Relaxed structures: Pmc21 InGaN2(100) [wurtzite (11-20)] on P63/mmc CuAlO2(10-10)

2 cells of InGaN2(100) on 2 of CuAlO2(10-10), with [001] along [1-210]; the film is strained by +4.0% and −3.4% in the plane and +0.3% along its normal. The learned potential PET-MAD placed the film on the substrate, for up to three pairs of terminations. DFT then relaxed up to 6 Å on each side of the interface, with the rest of the substrate held and the rest of the film rigid, and the same atoms of each slab alone.

The interface (32 Al, 32 Cu, 28 Ga, 28 In, 56 N and 64 O atoms), relaxed in r2SCAN+rVV10:
240
Lattice="5.667 0 0 0 11.297 0 0 0 57.6" pbc="T T F"
Cu 0 2.819 7.238
Cu 2.834 2.819 7.238
O 0 0.961 7.268
O 2.833 0.961 7.268
O 2.831 4.678 7.269
O 5.665 4.678 7.269
Al 1.416 0.203 8.086
Al 4.25 0.203 8.086
Al 1.415 5.437 8.085
Al 4.249 5.437 8.085
O 2.831 6.596 8.795
O 5.665 6.596 8.795
O 2.833 10.343 8.798
O 5.666 10.343 8.798
Cu 2.831 8.469 8.896
Cu 5.665 8.469 8.896
O 1.417 0.965 9.774
O 4.251 0.965 9.774
Cu 1.416 2.822 9.771
Cu 4.249 2.822 9.771
O 1.416 4.679 9.774
O 4.249 4.679 9.774
Al 2.833 5.67 10.531
Al 5.666 5.67 10.531
Al 0 11.273 10.533
Al 2.833 11.273 10.533
O 1.416 6.624 11.345
O 4.25 6.624 11.345
Cu 1.418 8.472 11.337
Cu 4.251 8.472 11.337
O 1.417 10.319 11.346
O 4.251 10.319 11.346
O 0 0.956 12.178
O 2.834 0.956 12.178
Cu 0.001 2.824 12.174
Cu 2.834 2.824 12.174
O 2.833 4.691 12.177
O 5.666 4.691 12.177
Al 1.417 0 12.994
Al 4.25 0 12.994
Al 1.417 5.649 12.994
Al 4.25 5.649 12.994
O 0 6.611 13.812
O 2.834 6.611 13.812
Cu 0 8.473 13.812
Cu 2.834 8.473 13.812
O 0 10.334 13.812
O 2.834 10.334 13.812
O 1.417 0.963 14.63
O 4.25 0.963 14.63
Cu 1.417 2.824 14.63
Cu 4.25 2.824 14.63
O 1.417 4.686 14.63
O 4.25 4.686 14.63
Al 0 0 15.448
Al 2.834 0 15.448
Al 0 5.649 15.448
Al 2.834 5.649 15.448
O 1.417 6.611 16.266
O 4.25 6.611 16.266
Cu 1.417 8.473 16.266
Cu 4.25 8.473 16.266
O 1.417 10.334 16.266
O 4.25 10.334 16.266
O 0 0.963 17.084
O 2.834 0.963 17.084
Cu 0 2.824 17.084
Cu 2.834 2.824 17.084
O 0 4.686 17.084
O 2.834 4.686 17.084
Al 1.417 0 17.902
Al 4.25 0 17.902
Al 1.417 5.649 17.902
Al 4.25 5.649 17.902
O 0 6.611 18.72
O 2.834 6.611 18.72
Cu 0 8.473 18.72
Cu 2.834 8.473 18.72
O 0 10.334 18.72
O 2.834 10.334 18.72
O 1.417 0.963 19.538
O 4.25 0.963 19.538
Cu 1.417 2.824 19.538
Cu 4.25 2.824 19.538
O 1.417 4.686 19.538
O 4.25 4.686 19.538
Al 0 0 20.356
Al 2.834 0 20.356
Al 0 5.649 20.356
Al 2.834 5.649 20.356
O 1.417 6.604 21.176
O 4.249 6.612 21.184
Cu 1.418 8.47 21.175
Cu 4.249 8.471 21.169
O 1.417 10.336 21.174
O 4.249 10.333 21.178
O 2.839 0.964 22.005
O 5.66 0.965 22.005
Cu 2.843 2.821 22
Cu 5.656 2.821 21.998
O 2.848 4.677 21.993
O 5.651 4.676 21.992
Al 1.418 0.016 22.811
Al 4.247 0.003 22.818
Al 1.418 5.609 22.806
Al 4.248 5.635 22.828
O 0.02 6.604 23.612
O 2.812 6.603 23.625
Cu 2.847 8.459 23.561
Cu 5.654 8.459 23.551
O 0.013 10.317 23.599
O 2.817 10.317 23.613
Cu 1.416 2.803 24.377
Cu 4.247 2.813 24.448
O 1.416 4.645 24.404
O 1.417 0.952 24.474
O 4.246 0.96 24.544
O 4.247 4.663 24.565
Al 5.654 11.168 25.245
Al 0.004 5.739 25.265
Al 2.83 5.745 25.294
Al 2.841 11.154 25.28
O 4.262 6.656 25.952
Cu 4.276 8.478 25.976
O 4.258 10.298 25.981
O 1.399 6.096 26.325
O 1.396 10.654 26.27
Cu 1.123 9.167 27.36
N 0.793 2.445 28.518
In 1.492 6.021 28.504
N 3.604 0.389 28.589
In 1.523 0.469 28.576
In 4.267 7.856 28.61
In 4.387 2.311 28.665
N 3.569 5.907 28.661
N 0.731 8.006 28.7
Ga 1.4 3.271 30.179
N 3.374 3.362 30.208
N 0.539 5.016 30.15
Ga 4.223 5.11 30.242
N 3.378 9.036 30.164
N 0.55 10.69 30.171
Ga 4.235 10.786 30.175
Ga 1.399 8.941 30.264
N 3.627 0.308 31.898
In 1.432 0.385 31.878
N 0.791 2.435 31.89
In 4.262 2.357 31.896
In 1.428 6.008 31.854
N 3.625 5.977 31.923
In 4.258 8.028 31.877
N 0.789 8.068 31.913
Ga 1.414 3.279 33.557
N 3.393 3.372 33.556
N 0.561 5.028 33.558
Ga 4.249 5.119 33.557
Ga 1.414 8.928 33.557
N 3.393 9.02 33.556
N 0.561 10.676 33.558
Ga 4.249 10.768 33.557
N 3.63 0.319 35.232
In 1.43 0.384 35.234
N 0.795 2.431 35.234
In 4.263 2.367 35.232
In 1.43 6.032 35.234
N 3.63 5.967 35.232
In 4.263 8.015 35.232
N 0.795 8.079 35.234
Ga 1.414 3.279 36.91
N 3.393 3.372 36.908
N 0.561 5.028 36.91
Ga 4.249 5.119 36.909
Ga 1.414 8.928 36.91
N 3.393 9.02 36.908
N 0.561 10.676 36.91
Ga 4.249 10.768 36.909
N 3.63 0.319 38.584
In 1.43 0.384 38.586
N 0.795 2.431 38.587
In 4.263 2.367 38.585
In 1.43 6.032 38.586
N 3.63 5.967 38.584
In 4.263 8.015 38.585
N 0.795 8.079 38.587
Ga 1.414 3.279 40.262
N 3.393 3.372 40.261
N 0.561 5.028 40.263
Ga 4.249 5.119 40.262
Ga 1.414 8.928 40.262
N 3.393 9.02 40.261
N 0.561 10.676 40.263
Ga 4.249 10.768 40.262
N 3.63 0.319 41.937
In 1.43 0.384 41.939
N 0.795 2.431 41.939
In 4.263 2.367 41.937
In 1.43 6.032 41.939
N 3.63 5.967 41.937
In 4.263 8.015 41.937
N 0.795 8.079 41.939
Ga 1.414 3.279 43.615
N 3.393 3.372 43.613
N 0.561 5.028 43.615
Ga 4.249 5.119 43.614
Ga 1.414 8.928 43.615
N 3.393 9.02 43.613
N 0.561 10.676 43.615
Ga 4.249 10.768 43.614
N 3.63 0.319 45.289
In 1.43 0.384 45.291
N 0.795 2.431 45.291
In 4.263 2.367 45.29
In 1.43 6.032 45.291
N 3.63 5.967 45.289
In 4.263 8.015 45.29
N 0.795 8.079 45.291
Ga 1.417 3.3 46.933
Ga 4.251 5.1 46.932
Ga 1.417 8.949 46.933
Ga 4.251 10.748 46.932
N 3.397 3.351 46.978
N 0.564 5.049 46.981
N 3.397 9 46.978
N 0.564 10.698 46.981
N 3.606 0.312 48.608
N 0.77 2.439 48.608
N 3.606 5.96 48.608
N 0.77 8.088 48.608
In 1.405 0.421 48.711
In 4.238 2.331 48.71
In 1.405 6.069 48.711
In 4.238 7.979 48.71
Ga 1.506 3.507 50.04
Ga 4.342 4.892 50.04
Ga 1.506 9.156 50.04
Ga 4.342 10.541 50.04
N 3.321 3.372 50.344
N 0.49 5.029 50.347
N 3.321 9.021 50.344
N 0.49 10.678 50.347

The strained slab of Pmc21 InGaN2(100) [wurtzite (11-20)] alone (28 Ga, 28 In and 56 N atoms), relaxed in r2SCAN+rVV10:
112
Lattice="5.667 0 0 0 11.297 0 0 0 35.84" pbc="T T F"
N 3.62 0.308 7.039
N 0.786 2.421 7.039
N 3.62 5.956 7.039
N 0.786 8.07 7.039
In 1.56 0.487 7.123
In 4.394 2.242 7.123
In 1.56 6.135 7.123
In 4.394 7.891 7.123
N 3.385 3.364 8.637
N 0.552 5.014 8.638
N 3.386 9.013 8.637
N 0.552 10.662 8.638
Ga 1.405 3.268 8.659
Ga 4.239 5.109 8.658
Ga 1.405 8.917 8.659
Ga 4.239 10.758 8.658
In 1.431 0.367 10.35
In 4.264 2.363 10.349
In 1.431 6.015 10.35
In 4.264 8.011 10.349
N 3.63 0.307 10.363
N 0.796 2.422 10.364
N 3.63 5.956 10.363
N 0.796 8.07 10.364
Ga 1.411 3.269 12.022
N 3.39 3.361 12.021
N 0.558 5.018 12.023
Ga 4.247 5.109 12.021
Ga 1.411 8.917 12.022
N 3.39 9.01 12.021
N 0.558 10.666 12.023
Ga 4.247 10.757 12.021
N 3.627 0.309 13.697
In 1.427 0.373 13.699
N 0.792 2.42 13.699
In 4.26 2.356 13.697
In 1.427 6.022 13.699
N 3.627 5.957 13.697
In 4.26 8.005 13.697
N 0.792 8.069 13.699
Ga 1.411 3.269 15.374
N 3.39 3.361 15.373
N 0.558 5.018 15.375
Ga 4.247 5.109 15.374
Ga 1.411 8.917 15.374
N 3.39 9.01 15.373
N 0.558 10.666 15.375
Ga 4.247 10.757 15.374
N 3.627 0.309 17.049
In 4.26 2.356 17.049
N 3.627 5.957 17.049
In 4.26 8.005 17.049
In 1.427 0.373 17.051
N 0.792 2.42 17.051
In 1.427 6.022 17.051
N 0.792 8.069 17.051
Ga 1.411 3.269 18.727
N 3.39 3.361 18.726
N 0.558 5.018 18.727
Ga 4.247 5.109 18.726
Ga 1.411 8.917 18.727
N 3.39 9.01 18.726
N 0.558 10.666 18.727
Ga 4.247 10.757 18.726
N 3.627 0.309 20.401
In 1.427 0.373 20.404
N 0.792 2.42 20.404
In 4.26 2.356 20.402
In 1.427 6.022 20.404
N 3.627 5.957 20.401
In 4.26 8.005 20.402
N 0.792 8.069 20.404
Ga 1.411 3.269 22.079
N 3.39 3.361 22.078
N 0.558 5.018 22.08
Ga 4.247 5.109 22.079
Ga 1.411 8.917 22.079
N 3.39 9.01 22.078
N 0.558 10.666 22.08
Ga 4.247 10.757 22.079
N 3.627 0.309 23.754
In 1.427 0.373 23.756
N 0.792 2.42 23.756
In 4.26 2.356 23.754
In 1.427 6.022 23.756
N 3.627 5.957 23.754
In 4.26 8.005 23.754
N 0.792 8.069 23.756
Ga 1.414 3.29 25.398
N 3.394 3.341 25.443
N 0.562 5.039 25.445
Ga 4.249 5.089 25.397
Ga 1.414 8.938 25.398
N 3.394 8.989 25.443
N 0.562 10.688 25.445
Ga 4.249 10.738 25.397
N 3.604 0.301 27.072
N 0.767 2.429 27.073
N 3.604 5.95 27.072
N 0.767 8.078 27.073
In 1.403 0.411 27.176
In 4.235 2.321 27.174
In 1.403 6.059 27.176
In 4.235 7.969 27.174
Ga 1.503 3.497 28.504
Ga 4.34 4.882 28.504
Ga 1.503 9.146 28.504
Ga 4.34 10.53 28.504
N 3.319 3.362 28.809
N 0.488 5.019 28.812
N 3.319 9.011 28.809
N 0.488 10.667 28.812

The interface (32 Al, 32 Cu, 28 Ga, 28 In, 56 N and 64 O atoms), relaxed in r2SCAN+rVV10:
240
Lattice="5.667 0 0 0 11.297 0 0 0 56" pbc="T T F"
O 0 0.961 6.923
O 2.833 0.961 6.923
Cu 0 2.819 6.894
Cu 2.834 2.819 6.894
O 2.831 4.678 6.924
O 5.665 4.678 6.924
Al 1.416 0.203 7.741
Al 4.25 0.203 7.741
Al 1.415 5.437 7.74
Al 4.249 5.437 7.74
O 2.831 6.596 8.45
O 5.665 6.596 8.45
O 2.833 10.343 8.453
O 5.666 10.343 8.453
Cu 2.831 8.469 8.551
Cu 5.665 8.469 8.551
O 1.417 0.965 9.429
O 4.251 0.965 9.429
Cu 1.416 2.822 9.427
Cu 4.249 2.822 9.427
O 1.416 4.679 9.429
O 4.249 4.679 9.429
Al 2.833 5.67 10.187
Al 5.666 5.67 10.187
Al 0 11.273 10.188
Al 2.833 11.273 10.188
O 1.416 6.624 11
O 4.25 6.624 11
Cu 1.418 8.472 10.992
Cu 4.251 8.472 10.992
O 1.417 10.319 11.001
O 4.251 10.319 11.001
O 0 0.956 11.833
O 2.834 0.956 11.833
Cu 0.001 2.824 11.829
Cu 2.834 2.824 11.829
O 2.833 4.691 11.832
O 5.666 4.691 11.832
Al 1.417 0 12.649
Al 4.25 0 12.649
Al 1.417 5.649 12.649
Al 4.25 5.649 12.649
O 0 6.611 13.467
O 2.834 6.611 13.467
Cu 0 8.473 13.467
Cu 2.834 8.473 13.467
O 0 10.334 13.467
O 2.834 10.334 13.467
O 1.417 0.963 14.285
O 4.25 0.963 14.285
Cu 1.417 2.824 14.285
Cu 4.25 2.824 14.285
O 1.417 4.686 14.285
O 4.25 4.686 14.285
Al 0 0 15.103
Al 2.834 0 15.103
Al 0 5.649 15.103
Al 2.834 5.649 15.103
O 1.417 6.611 15.921
O 4.25 6.611 15.921
Cu 1.417 8.473 15.921
Cu 4.25 8.473 15.921
O 1.417 10.334 15.921
O 4.25 10.334 15.921
O 0 0.963 16.739
O 2.834 0.963 16.739
Cu 0 2.824 16.739
Cu 2.834 2.824 16.739
O 0 4.686 16.739
O 2.834 4.686 16.739
Al 1.417 0 17.557
Al 4.25 0 17.557
Al 1.417 5.649 17.557
Al 4.25 5.649 17.557
O 0 6.611 18.375
O 2.834 6.611 18.375
Cu 0 8.473 18.375
Cu 2.834 8.473 18.375
O 0 10.334 18.375
O 2.834 10.334 18.375
O 1.417 0.963 19.193
O 4.25 0.963 19.193
Cu 1.417 2.824 19.193
Cu 4.25 2.824 19.193
O 1.417 4.686 19.193
O 4.25 4.686 19.193
Al 0 0 20.011
Al 2.834 0 20.011
Al 0 5.649 20.011
Al 2.834 5.649 20.011
O 1.422 6.614 20.8
O 4.244 6.62 20.804
Cu 1.427 8.483 20.822
Cu 4.239 8.486 20.823
O 1.422 10.348 20.845
O 4.245 10.347 20.848
O 2.839 4.681 21.646
O 5.658 4.678 21.647
O 2.835 0.982 21.666
O 5.666 0.978 21.675
Cu 2.837 2.83 21.665
Cu 5.662 2.826 21.66
Al 1.43 5.638 22.43
Al 4.23 5.668 22.433
Al 1.441 0.045 22.513
Al 4.225 0.032 22.509
O 0.015 6.651 23.118
O 2.809 6.644 23.211
Cu 0.036 8.513 23.173
Cu 2.784 8.525 23.255
O 0.011 10.367 23.262
O 2.82 10.387 23.352
Cu 1.397 2.861 24.121
Cu 4.266 2.877 24.116
O 1.414 4.716 24.144
O 1.42 1.008 24.222
O 4.258 1.028 24.21
O 4.247 4.734 24.191
Al 5.66 5.856 24.739
Al 2.847 5.853 24.94
Al 5.648 11.237 24.869
Al 2.865 0.065 25.212
O 4.302 6.811 25.396
Cu 4.254 8.61 25.414
O 1.343 6.618 25.618
O 4.307 10.373 25.704
Cu 1.185 8.585 25.909
O 1.295 10.532 25.924
N 2.978 0.786 27.145
N 0.198 2.191 27.245
Ga 1.13 0.545 27.511
N 3.051 5.991 27.487
Ga 4.06 2.203 27.637
N 0.192 7.854 27.614
Ga 1.217 6.281 27.691
Ga 4.001 7.63 27.663
In 3.909 10.825 28.817
In 1.127 3.164 28.946
N 3.3 3.094 29.139
In 3.982 5.097 29.128
N 0.478 5.182 29.12
N 3.281 8.796 29.072
In 1.104 8.93 29.131
N 0.436 10.945 29.069
N 3.093 0.467 30.648
Ga 1.1 0.469 30.748
N 0.259 2.212 30.71
Ga 3.947 2.218 30.776
Ga 1.107 6.093 30.768
N 3.078 6.192 30.751
N 0.236 7.833 30.769
Ga 3.937 7.935 30.759
N 3.316 3.127 32.408
In 1.116 3.192 32.41
N 0.481 5.238 32.41
In 3.949 5.175 32.409
In 1.116 8.84 32.41
N 3.316 8.775 32.408
In 3.949 10.823 32.409
N 0.481 10.887 32.41
Ga 1.1 0.439 34.086
N 3.08 0.531 34.085
N 0.247 2.187 34.086
Ga 3.936 2.279 34.085
Ga 1.1 6.087 34.086
N 3.08 6.179 34.085
N 0.247 7.836 34.086
Ga 3.936 7.927 34.085
N 3.316 3.127 35.761
In 1.116 3.192 35.763
N 0.481 5.238 35.763
In 3.949 5.175 35.761
In 1.116 8.84 35.763
N 3.316 8.775 35.761
In 3.949 10.823 35.761
N 0.481 10.887 35.763
Ga 1.1 0.439 37.438
N 3.08 0.531 37.437
N 0.247 2.187 37.439
Ga 3.936 2.279 37.438
Ga 1.1 6.087 37.438
N 3.08 6.179 37.437
N 0.247 7.836 37.439
Ga 3.936 7.927 37.438
N 3.316 3.127 39.113
In 1.116 3.192 39.115
N 0.481 5.238 39.115
In 3.949 5.175 39.114
In 1.116 8.84 39.115
N 3.316 8.775 39.113
In 3.949 10.823 39.114
N 0.481 10.887 39.115
Ga 1.1 0.439 40.791
N 3.08 0.531 40.789
N 0.247 2.187 40.791
Ga 3.936 2.279 40.79
Ga 1.1 6.087 40.791
N 3.08 6.179 40.789
N 0.247 7.836 40.791
Ga 3.936 7.927 40.79
N 3.316 3.127 42.465
In 1.116 3.192 42.467
N 0.481 5.238 42.468
In 3.949 5.175 42.466
In 1.116 8.84 42.467
N 3.316 8.775 42.465
In 3.949 10.823 42.466
N 0.481 10.887 42.468
Ga 1.1 0.439 44.143
N 3.08 0.531 44.142
N 0.247 2.187 44.144
Ga 3.936 2.279 44.143
Ga 1.1 6.087 44.143
N 3.08 6.179 44.142
N 0.247 7.836 44.144
Ga 3.936 7.927 44.143
N 3.324 3.121 45.809
In 1.122 3.19 45.808
N 0.49 5.246 45.811
In 3.955 5.176 45.806
In 1.122 8.838 45.808
N 3.324 8.77 45.809
In 3.955 10.825 45.806
N 0.49 10.894 45.811
Ga 1.095 0.445 47.512
N 3.077 0.529 47.523
N 0.243 2.191 47.524
Ga 3.929 2.275 47.512
Ga 1.095 6.093 47.512
N 3.077 6.178 47.523
N 0.243 7.839 47.524
Ga 3.929 7.924 47.512
In 1.255 3.327 49.021
In 4.091 5.04 49.019
In 1.255 8.976 49.021
In 4.091 10.689 49.019
N 3.304 3.116 49.135
N 0.472 5.253 49.135
N 3.304 8.765 49.135
N 0.472 10.901 49.135

The strained slab of Pmc21 InGaN2(100) [wurtzite (11-20)] alone (28 Ga, 28 In and 56 N atoms), relaxed in r2SCAN+rVV10:
112
Lattice="5.667 0 0 0 11.297 0 0 0 35.84" pbc="T T F"
N 3.015 0.535 7.033
N 0.182 2.187 7.034
N 3.016 6.183 7.033
N 0.182 7.835 7.034
Ga 1.201 0.668 7.341
Ga 4.034 2.054 7.34
Ga 1.201 6.316 7.341
Ga 4.034 7.702 7.34
In 1.093 3.228 8.667
In 3.926 5.142 8.666
In 1.093 8.877 8.667
In 3.927 10.79 8.666
N 3.283 3.125 8.771
N 0.45 5.245 8.772
N 3.284 8.774 8.771
N 0.45 10.893 8.772
Ga 1.097 0.462 10.442
N 3.077 0.512 10.396
N 0.244 2.209 10.398
Ga 3.931 2.259 10.441
Ga 1.097 6.111 10.442
N 3.077 6.16 10.397
N 0.244 7.858 10.398
Ga 3.931 7.907 10.441
N 3.308 3.129 12.084
In 1.108 3.193 12.086
N 0.473 5.24 12.086
In 3.941 5.176 12.084
In 1.108 8.842 12.086
N 3.308 8.777 12.084
In 3.941 10.825 12.084
N 0.473 10.889 12.086
Ga 1.092 0.44 13.762
N 3.071 0.533 13.76
N 0.239 2.189 13.762
Ga 3.928 2.28 13.761
Ga 1.092 6.089 13.762
N 3.071 6.181 13.76
N 0.239 7.838 13.762
Ga 3.928 7.929 13.761
N 3.308 3.129 15.436
In 1.108 3.193 15.438
N 0.473 5.24 15.438
In 3.941 5.176 15.437
In 1.108 8.842 15.438
N 3.308 8.777 15.436
In 3.941 10.825 15.437
N 0.473 10.889 15.438
Ga 1.092 0.44 17.114
N 3.071 0.533 17.113
N 0.239 2.189 17.115
Ga 3.928 2.28 17.114
Ga 1.092 6.089 17.114
N 3.071 6.181 17.113
N 0.239 7.838 17.115
Ga 3.928 7.929 17.114
N 3.308 3.129 18.789
In 1.108 3.193 18.791
N 0.473 5.24 18.791
In 3.941 5.176 18.789
In 1.108 8.842 18.791
N 3.308 8.777 18.789
In 3.941 10.825 18.789
N 0.473 10.889 18.791
Ga 1.092 0.44 20.466
N 3.071 0.533 20.465
N 0.239 2.189 20.467
Ga 3.928 2.28 20.466
Ga 1.092 6.089 20.466
N 3.071 6.181 20.465
N 0.239 7.838 20.467
Ga 3.928 7.929 20.466
N 3.308 3.129 22.141
In 1.108 3.193 22.143
N 0.473 5.24 22.143
In 3.941 5.176 22.142
In 1.108 8.842 22.143
N 3.308 8.777 22.141
In 3.941 10.825 22.142
N 0.473 10.889 22.143
Ga 1.092 0.44 23.819
N 3.071 0.533 23.818
N 0.239 2.189 23.82
Ga 3.928 2.28 23.818
Ga 1.092 6.089 23.819
N 3.071 6.181 23.818
N 0.239 7.838 23.82
Ga 3.928 7.929 23.818
N 3.315 3.123 25.485
In 1.113 3.192 25.483
N 0.481 5.247 25.487
In 3.946 5.178 25.482
In 1.113 8.84 25.483
N 3.315 8.771 25.485
In 3.946 10.827 25.482
N 0.481 10.896 25.487
Ga 1.087 0.447 27.187
N 3.069 0.531 27.199
N 0.235 2.192 27.2
Ga 3.92 2.277 27.188
Ga 1.087 6.095 27.187
N 3.069 6.179 27.199
N 0.235 7.841 27.2
Ga 3.92 7.926 27.188
In 1.247 3.329 28.697
In 4.083 5.042 28.695
In 1.247 8.977 28.697
In 4.083 10.691 28.695
N 3.296 3.118 28.811
N 0.464 5.255 28.811
N 3.296 8.767 28.811
N 0.464 10.903 28.811
